Relaxed surfaces of Cs2CaTe2 (Ibam)

Miller indices refer to the conventional cell with roughly a = 8.4 Å, b = 15.6 Å, c = 7.7 Å. A slab's termination, or an adsorbate's site, needn't be the most stable one. Unless it was free, the lattice is the bulk crystal's, which may come from another functional.

A (010) slab (4 Ca, 8 Cs and 8 Te atoms), relaxed in r2SCAN:
20
Lattice="7.7558 0 0 0 8.4437 0 0 0 28.6879" pbc="T T F"
Cs 3.878 1.37 8.263
Cs 0 7.074 8.263
Te 0 2.475 8.854
Te 3.878 5.969 8.854
Ca 1.939 4.222 10.455
Ca 5.817 4.222 10.455
Te 3.878 2.507 12.081
Te 0 5.937 12.081
Cs 0 1.321 12.761
Cs 3.878 7.123 12.761
Cs 3.878 2.901 15.926
Cs 0 5.543 15.926
Te 0 1.715 16.606
Te 3.878 6.729 16.606
Ca 1.939 0 18.233
Ca 5.817 0 18.233
Te 3.878 1.747 19.834
Te 0 6.697 19.834
Cs 0 2.852 20.425
Cs 3.878 5.592 20.425

A (110) slab (4 Ca, 8 Cs and 8 Te atoms), relaxed in r2SCAN:
20
Lattice="7.7558 0 0 3.8779 8.8174 0 0 0 31.0901" pbc="T T F"
Cs 7.756 0.669 8.525
Te 3.878 0.601 9.624
Cs 7.756 5.526 10.446
Te 3.878 6.661 11.122
Ca 1.965 0.028 11.928
Ca 5.79 0.028 11.928
Te 7.756 2.306 12.483
Cs 3.878 3.456 13.131
Te 7.756 8.218 14.219
Cs 3.878 8.229 15.508
Cs 7.756 4.631 15.582
Te 3.878 4.642 16.871
Cs 3.878 0.587 17.959
Te 7.756 1.737 18.607
Ca 1.965 4.015 19.162
Ca 5.79 4.015 19.162
Te 7.756 6.199 19.968
Cs 3.878 7.335 20.644
Te 3.878 3.442 21.466
Cs 7.756 3.374 22.565

A (211) slab (6 Ca, 12 Cs and 12 Te atoms), relaxed in r2SCAN:
30
Lattice="9.6325 0 0 0.3131 14.5942 0 0 0 25.7478" pbc="T T F"
Ca 9.412 12.831 8.525
Te 2.491 13.987 8.495
Cs 7.566 6.6 8.735
Cs 4.533 2.402 9.202
Te 0.956 4.545 9.283
Te 8.746 10.087 9.408
Cs 5.371 11.9 9.679
Ca 0.676 1.583 9.974
Cs 2.314 8.216 9.998
Te 7.543 0.256 10.204
Te 5.153 5.751 11.657
Ca 2.309 4.615 11.967
Cs 0.936 12.585 12.325
Te 2.118 1.703 12.749
Cs 8.063 3.476 12.843
Cs 7.814 8.755 12.905
Te 4.127 10.528 12.998
Cs 5.622 14.24 13.423
Ca 3.935 7.616 13.78
Te 1.092 6.48 14.091
Te 8.334 11.975 15.544
Cs 3.931 4.015 15.75
Ca 5.569 10.648 15.774
Cs 0.873 0.331 16.069
Te 7.131 2.144 16.34
Te 5.289 7.686 16.465
Cs 1.712 9.829 16.546
Cs 8.311 5.631 17.012
Ca 6.778 13.994 17.223
Te 4.066 12.838 17.253
